Relaxed structures from a DFT study of interstitial H in amorphous In-Ga-Zn oxide (In:Ga:Zn = 10:1:1)

They can include metastable forms and reference structures, such as a clean host or a free molecule. Learned potentials proposed many of the starting structures, and made any amorphous part.

A periodic cell (Ga6HIn60O105Zn6, charge +1), relaxed in HSE06:
178
Lattice="13.3139 0 0 0 13.3139 0 0 0 13.3139" pbc="T T T"
O 12.502 2.226 0.062
Zn 10.814 5.721 0.197
In 6.327 6.687 0.242
In 12.969 7.913 0.182
O 8.675 10.706 0.171
In 6.209 3.445 0.269
O 1.889 2.588 0.54
In 6.778 9.65 0.515
O 12.698 5.698 0.824
In 10.258 9.613 0.754
O 6.155 11.628 0.833
In 2.871 9.526 0.936
In 8.177 12.636 0.923
O 10.044 0.242 0.991
O 4.778 8.262 0.966
In 13.014 11.482 1.045
O 4.662 2.267 1.076
O 5.005 5.258 1.086
In 0.531 1.19 1.323
Ga 8.527 4.68 1.647
In 3.377 6.482 1.637
O 9.661 3.169 1.651
O 1.336 10.651 1.873
O 10.007 5.806 1.99
In 3.014 3.293 2.16
O 11.395 10.794 2.184
O 7.05 3.565 2.264
O 7.441 6.245 2.279
O 6.979 0.383 2.368
O 12.709 8.055 2.352
O 12.845 13.146 2.407
O 2.668 8.21 2.602
In 5.278 12.133 2.598
O 9.488 9.037 2.688
O 6.638 9.391 2.652
O 3.778 10.655 2.74
O 2.281 5.13 2.771
In 11.929 5.836 2.934
In 10.817 12.794 2.942
In 5.737 1.97 2.963
O 4.242 0.474 3.211
O 12.075 3.607 3.176
In 5.94 5.148 3.25
O 8.89 11.904 3.243
O 1.626 1.946 3.272
Ga 10.342 2.9 3.317
In 4.783 8.732 3.305
In 8.766 7.214 3.463
Ga 2.065 10.886 3.55
O 4.485 3.595 3.593
O 4.565 6.65 3.636
In 11.409 9.185 3.589
In 1.07 7.872 3.841
O 10.013 1.217 4.001
In 7.96 10.203 4.036
In 7.874 0.109 4.337
Ga 2.814 0.815 4.258
O 10.668 7.101 4.265
O 13.23 6.29 4.438
O 6.369 11.766 4.393
O 1.903 12.512 4.463
In 0.176 3.061 4.577
O 9.541 3.98 4.596
In 3.251 5.328 4.732
O 1.089 9.806 4.704
O 6.739 1.864 4.829
O 11.503 12.4 4.948
O 6.85 5.291 5.103
O 8.191 8.422 5.151
O 4.513 9.517 5.214
Zn 7.732 3.577 5.285
O 1.645 4.19 5.445
O 2.227 7.089 5.482
In 0.11 12.722 5.468
O 11.565 9.408 5.618
O 12.987 1.426 5.825
O 3.443 1.53 5.784
In 10.584 0.644 6.081
O 12.398 4.109 6.137
Ga 10.576 4.191 6.146
In 5.392 11.179 6.183
O 4.256 4.272 6.321
In 10.696 7.59 6.275
O 8.663 13.239 6.251
In 0.533 5.807 6.399
In 5.397 1.835 6.511
In 3.277 8.6 6.574
Zn 2.731 3.113 6.692
O 7.291 10.519 6.755
O 10.016 5.721 6.92
In 13.16 9.653 6.885
O 10.119 2.609 7.001
In 5.825 5.396 6.966
O 6.929 3.298 7.148
O 5.803 13.097 7.13
In 7.543 8.524 7.24
O 12.612 7.38 7.305
O 0.351 11.716 7.282
O 4.44 7.125 7.418
O 1.678 9.272 7.731
In 12.652 2.328 7.803
O 4.173 10.518 7.781
O 9.537 8.271 7.92
In 7.787 12.31 7.884
O 11.45 0.457 7.991
O 1.42 2.882 8.036
O 7.292 6.487 7.963
O 1.715 5.917 8.14
In 8.498 2.721 8.374
O 2.806 13.126 8.43
O 4.519 1.89 8.48
In 2.23 11.168 8.467
In 9.281 6.142 8.795
O 12.438 4.095 8.873
Ga 3.348 6.608 8.879
O 12.053 9.674 8.919
Zn 12.923 12.675 8.884
Zn 10.09 9.827 8.975
In 4.809 13.11 9.085
O 8.48 0.83 9.24
O 4.88 5.354 9.226
O 6.724 8.782 9.231
O 9.271 11.558 9.178
In 2.212 1.541 9.405
In 12.426 7.609 9.36
O 6.513 11.815 9.522
O 0.103 1.176 9.626
O 9.522 4.125 9.559
In 1.147 4.511 9.584
Zn 10.292 13.287 9.579
In 5.136 10.001 9.725
In 5.017 3.326 9.803
O 3.753 8.345 9.841
In 6.195 6.911 9.92
O 7.078 3.15 10.08
O 10.778 6.741 10.188
O 0.998 11.381 10.192
O 2.877 3.519 10.329
O 3.985 11.618 10.478
In 11.402 3.812 10.605
O 2.384 6.276 10.567
O 11.774 12.37 10.61
O 8.111 6.294 10.652
O 9.654 9.588 10.929
In 12.56 10.416 10.908
In 7.376 1.193 11.01
O 0.101 8.355 11.027
In 8.101 10.99 10.984
O 5.314 0.764 11.068
O 10.853 1.764 11.215
O 13.301 4.375 11.342
In 2.219 8.323 11.266
O 2.216 0.901 11.36
In 8.361 4.278 11.395
In 12.722 0.778 11.561
In 9.353 7.701 11.611
In 3.688 5.123 11.703
O 5.303 6.447 11.753
O 6.234 10.218 11.756
In 2.272 12.126 11.777
O 4.868 3.39 11.974
O 7.652 12.767 12.099
In 5.414 12.147 12.157
O 10.298 4.315 12.333
O 2.542 10.116 12.345
In 3.72 1.567 12.597
O 8.013 2.406 12.596
O 12.28 10.021 12.999
O 0.461 12.917 13.014
H 1.891 6.217 13.12
O 7.838 8.008 13.102
O 10.828 7.718 13.167
O 3.736 12.835 13.192
In 10.197 2.102 13.258
In 0.41 4.067 13.282
O 7.661 4.982 13.269
O 2.285 5.301 13.271
O 1.723 7.74 13.311

A periodic cell (Ga6HIn60O105Zn6, charge -1), relaxed in r2SCAN:
178
Lattice="13.3139 0 0 0 13.3139 0 0 0 13.3139" pbc="T T T"
O 2.07 7.597 0.032
O 12.516 2.214 0.096
O 2.448 4.81 0.2
Zn 10.851 5.768 0.198
In 6.311 6.719 0.25
H 0.232 9.441 0.222
O 8.606 10.704 0.157
In 6.244 3.427 0.261
In 13.187 7.718 0.295
O 1.93 2.323 0.509
In 6.754 9.641 0.574
In 10.258 9.655 0.714
O 12.748 5.66 0.831
O 6.145 11.643 0.84
In 2.906 9.557 0.942
In 8.17 12.645 0.92
O 10.042 0.258 1.003
O 4.899 8.407 0.973
In 13.003 11.364 0.95
O 4.686 2.28 1.056
O 4.968 5.344 1.127
In 0.542 1.076 1.339
In 3.166 6.47 1.492
O 9.643 3.179 1.64
Ga 8.531 4.713 1.649
O 1.456 10.848 1.835
In 2.984 3.435 1.98
O 10.019 5.829 1.973
O 11.453 10.73 2.226
O 6.968 0.437 2.346
O 7.045 3.6 2.278
O 7.434 6.273 2.256
O 12.858 13.046 2.423
O 12.754 7.929 2.463
O 2.681 8.234 2.616
In 5.265 12.172 2.596
O 9.496 9.058 2.681
O 2.171 5.207 2.849
O 6.709 9.36 2.752
O 3.824 10.656 2.796
In 10.833 12.746 2.92
In 5.685 2.016 2.96
In 11.935 5.84 2.982
O 4.216 0.506 3.201
O 12.069 3.627 3.172
In 5.898 5.197 3.219
O 8.881 11.917 3.226
O 1.599 1.993 3.259
Ga 10.344 2.904 3.294
In 4.799 8.712 3.304
O 4.402 3.644 3.53
In 8.734 7.26 3.45
In 11.419 9.141 3.599
Ga 2.089 10.916 3.553
O 4.563 6.676 3.741
In 1.105 7.835 3.902
O 10.017 1.219 3.976
In 7.971 10.245 4.143
Ga 2.784 0.876 4.232
In 7.881 0.168 4.304
O 10.636 7.078 4.269
O 6.366 11.836 4.394
O 1.937 12.536 4.484
In 0.2 3.069 4.559
O 9.537 4 4.561
O 13.182 6.296 4.558
In 3.247 5.319 4.727
O 1.099 9.831 4.701
O 6.726 1.917 4.811
O 11.478 12.364 4.949
O 6.862 5.327 5.076
Zn 7.73 3.614 5.25
O 8.284 8.418 5.211
O 4.568 9.509 5.235
In 0.107 12.693 5.43
O 1.644 4.201 5.49
O 2.231 7.091 5.546
O 11.561 9.406 5.641
O 12.977 1.413 5.795
O 3.423 1.539 5.78
In 10.601 0.665 6.045
O 12.387 4.07 6.148
Ga 10.565 4.204 6.117
In 5.372 11.224 6.165
O 8.662 13.271 6.229
O 4.308 4.197 6.306
In 10.677 7.591 6.279
In 5.378 1.91 6.497
In 0.524 5.794 6.467
In 3.3 8.62 6.596
Zn 2.734 3.114 6.701
O 7.317 10.542 6.677
O 9.997 5.714 6.916
In 13.159 9.637 6.919
O 10.109 2.628 6.979
In 5.836 5.408 6.957
O 6.949 3.339 7.126
O 5.804 13.139 7.115
In 7.534 8.533 7.245
O 12.601 7.375 7.349
O 0.342 11.715 7.281
O 4.469 7.122 7.409
In 12.636 2.38 7.783
O 1.684 9.26 7.779
O 4.178 10.513 7.776
O 9.535 8.259 7.947
In 7.787 12.33 7.866
O 11.435 0.499 7.959
O 1.418 2.929 8.029
O 7.3 6.493 7.977
O 1.749 5.937 8.169
In 8.502 2.739 8.36
O 2.795 13.137 8.353
O 4.502 1.917 8.476
In 2.228 11.173 8.511
In 9.292 6.163 8.81
Zn 12.916 12.72 8.827
O 12.457 4.182 8.863
Ga 3.389 6.589 8.892
O 12.043 9.66 8.938
Zn 10.081 9.823 8.964
In 4.797 13.128 9.064
O 8.479 0.831 9.213
O 4.909 5.347 9.181
O 6.746 8.807 9.229
O 9.266 11.552 9.162
In 2.216 1.547 9.371
In 12.478 7.599 9.422
O 6.506 11.825 9.504
Zn 10.274 13.308 9.538
O 0.098 1.23 9.583
O 9.532 4.133 9.557
In 1.173 4.523 9.614
In 5.14 10.013 9.732
In 5 3.349 9.828
O 3.818 8.294 9.845
In 6.186 6.928 9.935
O 7.083 3.151 10.061
O 10.821 6.68 10.227
O 0.965 11.38 10.209
O 2.872 3.486 10.368
O 3.94 11.626 10.422
O 11.77 12.458 10.474
In 11.415 3.891 10.609
O 2.414 6.227 10.598
O 8.112 6.303 10.662
O 9.612 9.53 10.875
In 12.476 10.466 10.909
In 7.368 1.195 10.993
In 8.107 10.964 11.015
O 5.298 0.761 11.053
O 0.152 8.368 11.079
O 10.872 1.822 11.206
O 2.216 0.858 11.306
In 2.286 8.268 11.313
In 8.366 4.285 11.395
O 0.004 4.398 11.366
In 12.733 0.78 11.533
In 9.403 7.666 11.662
O 6.205 10.214 11.745
O 5.286 6.422 11.762
In 2.244 12.101 11.795
In 3.633 5.097 11.853
O 4.903 3.383 11.971
O 7.643 12.775 12.087
In 5.399 12.143 12.154
O 2.649 10.095 12.315
O 10.305 4.356 12.352
In 3.68 1.564 12.598
O 8.032 2.405 12.587
O 11.678 10.663 12.792
O 0.465 12.887 12.973
O 7.867 8.01 13.117
O 10.939 7.753 13.169
O 3.728 12.821 13.201
In 10.233 2.117 13.255
In 0.495 4 13.283
O 7.655 4.996 13.268

A periodic cell (Ga6HIn60O105Zn6, charge -1), relaxed in HSE06:
178
Lattice="13.3139 0 0 0 13.3139 0 0 0 13.3139" pbc="T T T"
O 2.058 7.592 0.037
O 12.527 2.267 0.142
O 2.454 4.809 0.191
Zn 10.848 5.787 0.225
In 6.287 6.716 0.237
H 0.172 9.392 0.166
O 8.604 10.695 0.214
In 6.246 3.434 0.254
In 13.185 7.703 0.383
O 1.951 2.325 0.516
In 6.732 9.653 0.544
In 10.273 9.674 0.712
O 6.143 11.663 0.829
O 12.75 5.673 0.856
In 2.884 9.545 0.934
In 12.99 11.401 0.938
In 8.17 12.643 0.914
O 10.025 0.271 1.017
O 4.866 8.404 0.952
O 4.708 2.277 1.051
O 4.969 5.356 1.131
In 0.543 1.105 1.326
In 3.169 6.472 1.482
O 9.649 3.193 1.663
Ga 8.524 4.719 1.656
O 1.41 10.807 1.818
In 3.002 3.436 1.973
O 10.023 5.823 2.004
O 11.452 10.728 2.221
O 7.038 3.601 2.266
O 7.443 6.269 2.276
O 6.98 0.416 2.363
O 12.833 13.066 2.36
O 12.732 7.926 2.51
O 2.662 8.221 2.612
In 5.275 12.145 2.602
O 9.489 9.052 2.697
O 6.64 9.42 2.699
O 2.202 5.201 2.836
O 3.795 10.663 2.766
In 10.833 12.759 2.925
In 5.7 2.003 2.954
In 11.917 5.848 3.029
O 4.238 0.488 3.197
O 12.061 3.653 3.223
In 5.898 5.195 3.219
O 1.602 1.996 3.26
Ga 10.341 2.917 3.32
In 4.772 8.716 3.292
O 8.9 11.918 3.253
O 4.419 3.633 3.507
In 8.731 7.253 3.474
Ga 2.065 10.923 3.527
In 11.402 9.155 3.61
O 4.576 6.683 3.735
In 1.102 7.852 3.923
O 10.033 1.226 3.986
In 7.961 10.228 4.056
Ga 2.8 0.878 4.215
In 7.874 0.142 4.315
O 10.612 7.09 4.305
O 6.372 11.809 4.399
O 1.914 12.553 4.446
In 0.207 3.071 4.569
O 9.539 3.992 4.6
O 13.171 6.325 4.589
In 3.25 5.33 4.711
O 1.093 9.839 4.68
O 6.722 1.89 4.814
O 11.509 12.403 4.942
O 6.841 5.297 5.08
O 8.15 8.436 5.157
O 4.518 9.526 5.214
Zn 7.721 3.596 5.269
In 0.124 12.724 5.448
O 1.645 4.212 5.474
O 2.239 7.09 5.54
O 11.584 9.388 5.643
O 13.018 1.428 5.806
O 3.448 1.545 5.762
In 10.589 0.664 6.05
O 12.398 4.061 6.175
Ga 10.576 4.182 6.15
In 5.383 11.188 6.169
O 8.667 13.248 6.229
O 4.288 4.244 6.288
In 10.753 7.559 6.307
In 5.391 1.864 6.509
In 0.553 5.794 6.47
In 3.305 8.611 6.595
Zn 2.746 3.122 6.68
O 7.285 10.522 6.74
In 13.161 9.668 6.921
O 10.076 2.612 6.985
In 5.827 5.408 6.952
O 10.046 5.705 6.951
O 6.936 3.308 7.142
O 5.8 13.111 7.121
In 7.536 8.517 7.231
O 0.358 11.729 7.27
O 4.46 7.127 7.426
O 12.635 7.377 7.369
O 1.69 9.294 7.734
In 12.676 2.366 7.787
O 4.182 10.504 7.777
O 11.468 0.507 7.939
O 9.535 8.256 7.899
In 7.773 12.313 7.853
O 1.443 2.909 8.029
O 7.309 6.478 7.96
O 1.754 5.912 8.177
In 8.496 2.744 8.382
O 2.822 13.135 8.366
O 4.537 1.905 8.49
In 2.249 11.178 8.495
In 9.291 6.161 8.813
Zn 12.947 12.722 8.836
O 12.469 4.12 8.899
Ga 3.386 6.587 8.906
O 12.029 9.688 8.925
Zn 10.066 9.809 8.958
O 9.256 11.548 9.126
In 4.812 13.118 9.082
O 8.491 0.84 9.228
O 4.918 5.339 9.173
O 6.705 8.766 9.212
In 2.236 1.545 9.372
In 12.454 7.636 9.417
O 6.512 11.81 9.5
Zn 10.277 13.259 9.47
O 0.123 1.221 9.608
O 9.54 4.133 9.572
In 1.175 4.512 9.62
In 5.13 9.99 9.725
In 5.016 3.348 9.829
In 6.197 6.897 9.93
O 3.779 8.304 9.856
O 7.092 3.155 10.084
O 10.794 6.746 10.207
O 0.976 11.416 10.18
O 2.885 3.497 10.349
O 3.955 11.608 10.423
O 11.765 12.451 10.46
In 11.424 3.872 10.636
O 2.417 6.222 10.603
O 8.117 6.298 10.659
O 9.536 9.536 10.855
In 12.519 10.476 10.897
In 7.395 1.197 11.008
O 0.172 8.421 11.001
In 8.074 10.985 10.969
O 5.343 0.738 11.057
O 2.294 0.852 11.287
O 10.901 1.842 11.272
In 2.264 8.261 11.322
In 8.38 4.291 11.407
O 0.009 4.414 11.374
In 12.705 0.757 11.524
O 5.285 6.387 11.746
In 9.369 7.689 11.665
O 6.201 10.232 11.738
In 3.627 5.078 11.839
In 2.261 12.107 11.775
O 4.9 3.369 11.97
In 5.405 12.147 12.15
O 7.676 12.766 12.081
O 2.575 10.099 12.324
O 10.308 4.386 12.353
In 3.698 1.551 12.616
O 8.044 2.415 12.591
O 11.706 10.669 12.777
O 0.464 12.917 12.946
O 7.809 8.012 13.092
O 10.889 7.77 13.174
O 3.733 12.811 13.183
In 10.244 2.131 13.294
In 0.502 4.023 13.284
O 7.65 4.999 13.274

A periodic cell (Ga6HIn60O105Zn6, charge -1), relaxed in r2SCAN:
178
Lattice="13.3139 0 0 0 13.3139 0 0 0 13.3139" pbc="T T T"
In 13.066 7.915 0.039
Zn 10.832 5.763 0.114
In 6.25 6.736 0.204
O 8.708 10.724 0.203
O 12.382 2.235 0.253
In 6.167 3.508 0.274
O 1.865 2.602 0.536
O 12.77 5.689 0.647
In 6.799 9.668 0.602
In 10.32 9.613 0.748
O 4.94 8.461 0.914
O 6.181 11.662 0.893
O 10.069 0.234 1.044
In 2.981 9.569 0.977
In 8.191 12.649 0.998
O 4.636 2.322 1.133
In 13.076 11.503 1.087
O 4.942 5.404 1.232
In 3.046 6.421 1.23
In 0.488 1.221 1.41
O 9.592 3.171 1.678
Ga 8.521 4.729 1.659
O 10.056 5.819 1.919
O 1.37 10.604 1.936
In 2.978 3.324 2.178
O 11.448 10.796 2.23
O 7.002 3.64 2.275
O 7.473 6.292 2.287
O 12.776 8.012 2.278
O 6.965 0.465 2.382
O 12.898 13.117 2.536
O 2.817 8.099 2.56
In 5.265 12.207 2.625
O 2.211 5.193 2.674
O 9.545 9.051 2.688
O 6.724 9.359 2.782
O 3.828 10.665 2.76
In 11.965 5.84 2.865
In 5.713 2.056 3
In 10.827 12.766 2.964
O 12.084 3.602 3.131
O 8.86 11.93 3.248
O 4.219 0.538 3.251
O 1.611 1.953 3.293
Ga 10.348 2.911 3.311
In 5.917 5.26 3.265
In 4.829 8.683 3.334
In 8.775 7.264 3.488
O 4.43 3.683 3.63
In 11.473 9.138 3.585
Ga 2.138 10.888 3.596
In 1.148 7.868 3.779
O 10.018 1.22 4.002
O 4.714 6.737 4.067
In 7.973 10.262 4.181
In 7.86 0.178 4.34
Ga 2.792 0.84 4.315
O 10.701 7.07 4.258
O 13.265 6.298 4.375
O 6.352 11.852 4.416
O 1.932 12.507 4.515
In 0.148 3.04 4.58
O 9.572 3.983 4.611
In 3.253 5.371 4.7
O 1.221 9.768 4.74
O 6.72 1.926 4.854
O 11.444 12.306 4.975
O 6.938 5.309 5.095
O 8.347 8.455 5.233
O 4.507 9.605 5.221
Zn 7.765 3.595 5.277
O 1.654 4.2 5.359
In 0.076 12.609 5.447
O 2.192 7.101 5.516
O 11.676 9.357 5.625
O 12.908 1.351 5.777
O 3.401 1.576 5.833
In 10.583 0.623 6.069
O 12.4 4.129 6.093
Ga 10.583 4.199 6.186
In 5.378 11.276 6.209
O 8.647 13.277 6.25
O 4.288 4.253 6.342
In 10.692 7.594 6.29
In 0.503 5.817 6.355
In 5.354 1.952 6.552
In 3.289 8.629 6.562
Zn 2.696 3.216 6.697
O 7.335 10.601 6.687
In 5.861 5.441 6.937
O 9.989 5.725 6.95
O 10.141 2.592 7.018
In 13.188 9.529 7.032
O 6.949 3.35 7.148
O 5.829 13.191 7.157
In 7.584 8.616 7.288
O 0.363 11.631 7.29
O 12.624 7.334 7.391
O 4.381 7.153 7.482
In 12.598 2.154 7.791
O 4.244 10.532 7.827
O 1.355 2.777 7.941
O 7.249 6.604 7.937
O 9.579 8.332 7.941
O 1.75 9.21 7.864
In 7.845 12.369 7.925
O 11.381 0.335 8
O 1.764 5.593 8.025
In 8.485 2.734 8.378
O 2.877 13.11 8.354
In 2.285 11.165 8.5
O 4.482 1.953 8.556
Ga 3.319 6.286 8.739
O 12.266 3.936 8.793
In 9.178 6.21 8.808
Zn 12.888 12.551 8.882
O 12.102 9.599 9.004
O 4.953 5.329 9.104
Zn 10.141 9.825 9.059
In 4.849 13.186 9.122
O 9.315 11.572 9.242
O 8.498 0.848 9.259
In 2.249 1.512 9.333
O 6.908 8.883 9.304
O 0.161 1.011 9.478
In 0.949 4.292 9.491
In 12.455 7.493 9.543
O 9.457 4.168 9.564
O 6.571 11.936 9.561
Zn 10.329 0.022 9.725
In 5.307 10.148 9.774
In 4.973 3.414 9.908
In 5.99 7.068 9.974
O 7.046 3.159 10.102
O 4.189 8.456 10.139
O 10.625 6.822 10.211
O 1.058 11.364 10.215
O 2.811 3.623 10.281
O 2.517 6.471 10.452
O 4.021 11.712 10.525
In 11.305 3.677 10.564
O -0.001 5.87 10.62
O 7.965 6.346 10.656
O 11.849 12.395 10.659
H 0.885 6.263 10.8
In 7.391 1.233 11.039
O 9.787 9.652 11.039
In 12.587 10.44 10.97
O 5.322 0.812 11.141
In 8.218 11.047 11.108
O 10.785 1.642 11.209
O 0.009 3.197 11.24
O 0.225 8.491 11.178
O 2.188 0.942 11.332
In 2.431 8.445 11.258
In 8.304 4.354 11.399
In 12.884 0.968 11.521
In 9.285 7.74 11.612
O 5.224 6.236 11.775
O 6.327 10.318 11.807
In 2.277 12.177 11.805
In 3.35 5.118 11.917
O 4.758 3.408 12.036
In 5.436 12.21 12.223
O 7.709 12.84 12.17
O 10.315 4.3 12.308
O 2.578 10.202 12.412
In 3.672 1.61 12.639
O 8.003 2.467 12.629
In 0.344 3.986 13.112
O 10.873 7.728 13.12
O 7.828 8.022 13.12
O 12.302 10.059 13.065
O 0.489 12.991 13.067
In 10.178 2.088 13.289
O 7.635 5.037 13.291
O 1.895 7.742 13.309
O 3.731 12.891 13.263

A periodic cell (Ga6HIn60O105Zn6, charge -1), relaxed in HSE06:
178
Lattice="13.3139 0 0 0 13.3139 0 0 0 13.3139" pbc="T T T"
In 10.181 2.1 -0.001
O 1.883 7.744 0.004
In 13.057 7.922 0.043
Zn 10.844 5.769 0.122
In 6.212 6.742 0.159
O 8.703 10.712 0.249
O 12.379 2.277 0.277
In 6.141 3.538 0.276
O 1.859 2.603 0.551
O 12.782 5.703 0.632
In 6.772 9.677 0.572
In 10.321 9.617 0.769
O 4.905 8.467 0.867
O 6.177 11.679 0.894
In 2.972 9.58 0.969
In 8.192 12.644 1.004
O 10.049 0.251 1.06
O 4.632 2.329 1.135
In 13.066 11.515 1.066
O 4.95 5.428 1.224
In 3.053 6.436 1.229
In 0.479 1.233 1.391
O 9.592 3.185 1.694
Ga 8.517 4.737 1.66
O 10.077 5.816 1.929
O 1.387 10.665 1.893
In 2.977 3.323 2.185
O 11.453 10.793 2.233
O 6.986 3.632 2.258
O 7.506 6.267 2.335
O 12.758 8.023 2.282
O 6.969 0.442 2.407
O 2.802 8.115 2.55
O 12.877 13.128 2.483
In 5.286 12.18 2.65
O 2.239 5.197 2.659
O 9.546 9.045 2.716
O 6.662 9.398 2.728
O 3.82 10.67 2.768
In 11.966 5.856 2.877
In 5.719 2.044 2.995
In 10.83 12.779 2.964
O 12.074 3.628 3.164
O 4.239 0.515 3.259
O 1.616 1.956 3.297
Ga 10.342 2.927 3.33
In 5.916 5.253 3.261
In 4.805 8.694 3.338
O 8.876 11.932 3.254
In 8.791 7.248 3.521
O 4.438 3.675 3.616
In 11.479 9.146 3.599
Ga 2.118 10.92 3.568
In 1.15 7.893 3.782
O 10.031 1.228 4.01
O 4.706 6.74 4.012
In 7.98 10.234 4.079
Ga 2.808 0.848 4.308
O 10.698 7.082 4.291
In 7.857 0.147 4.355
O 13.267 6.332 4.371
O 6.373 11.809 4.432
O 1.915 12.531 4.506
In 0.142 3.047 4.586
O 9.565 3.98 4.638
In 3.249 5.393 4.682
O 1.175 9.799 4.675
O 6.713 1.889 4.856
O 11.462 12.344 4.97
O 6.9 5.264 5.101
O 8.239 8.473 5.187
O 4.499 9.587 5.237
Zn 7.751 3.565 5.286
O 1.646 4.21 5.33
O 2.197 7.119 5.51
In 0.08 12.627 5.462
O 11.688 9.346 5.633
O 12.926 1.364 5.782
O 3.441 1.594 5.817
In 10.569 0.632 6.074
O 12.4 4.146 6.095
Ga 10.585 4.188 6.21
In 5.408 11.224 6.231
O 4.221 4.373 6.339
In 0.513 5.821 6.338
In 10.748 7.572 6.323
O 8.65 13.258 6.256
In 5.38 1.863 6.571
In 3.304 8.61 6.587
Zn 2.705 3.229 6.668
O 7.323 10.587 6.776
In 5.866 5.411 6.944
O 10.093 2.588 7.013
O 10.026 5.723 6.984
In 13.175 9.546 7.05
O 6.918 3.304 7.159
O 5.832 13.148 7.175
In 7.585 8.596 7.276
O 0.363 11.641 7.285
O 12.649 7.342 7.405
O 4.371 7.167 7.549
In 12.638 2.117 7.794
O 1.749 9.248 7.817
O 4.249 10.524 7.846
O 1.38 2.747 7.933
O 7.266 6.58 7.902
O 9.579 8.338 7.907
In 7.854 12.351 7.933
O 11.4 0.347 7.988
O 1.741 5.552 8.011
In 8.47 2.739 8.396
O 2.906 13.103 8.37
In 2.3 11.171 8.48
O 4.51 1.933 8.572
Ga 3.304 6.208 8.716
O 12.257 3.859 8.806
In 9.168 6.212 8.815
Zn 12.905 12.549 8.891
O 12.104 9.6 9.021
O 4.96 5.297 9.088
Zn 10.131 9.812 9.072
In 4.87 13.171 9.148
O 9.327 11.582 9.242
O 8.502 0.86 9.276
In 2.276 1.505 9.329
O 6.861 8.836 9.275
O 0.188 1.005 9.493
In 0.929 4.254 9.476
O 9.452 4.169 9.571
In 12.442 7.502 9.555
O 6.589 11.924 9.572
Zn 10.339 0.009 9.709
In 5.317 10.142 9.784
In 4.984 3.401 9.917
In 5.949 7.056 9.963
O 7.05 3.163 10.121
O 2.813 3.638 10.25
O 10.601 6.868 10.201
O 4.214 8.485 10.245
O 1.087 11.367 10.197
O 2.53 6.481 10.425
O 0.031 5.88 10.547
O 4.05 11.714 10.543
In 11.291 3.643 10.572
O 11.87 12.381 10.65
H 0.928 6.262 10.695
O 7.953 6.347 10.651
O 9.704 9.645 11.025
In 12.641 10.445 10.972
O 5.362 0.801 11.148
In 7.414 1.244 11.061
In 8.208 11.078 11.096
O 10.803 1.633 11.242
O 0.224 8.488 11.186
O 2.239 0.943 11.319
O 0 3.206 11.252
In 2.435 8.431 11.284
In 8.302 4.365 11.408
In 12.879 0.967 11.514
In 9.25 7.747 11.619
O 5.21 6.185 11.749
O 6.341 10.346 11.81
In 2.3 12.181 11.79
In 3.318 5.101 11.899
O 4.747 3.388 12.034
In 5.449 12.223 12.229
O 7.739 12.847 12.181
O 10.312 4.318 12.295
O 2.522 10.207 12.417
O 8.018 2.486 12.629
In 3.683 1.603 12.652
O 0.476 13.015 13.042
In 0.363 3.999 13.111
O 10.851 7.75 13.121
O 7.782 8.017 13.112
O 12.296 10.071 13.056
O 3.736 12.893 13.245
O 7.621 5.046 13.297
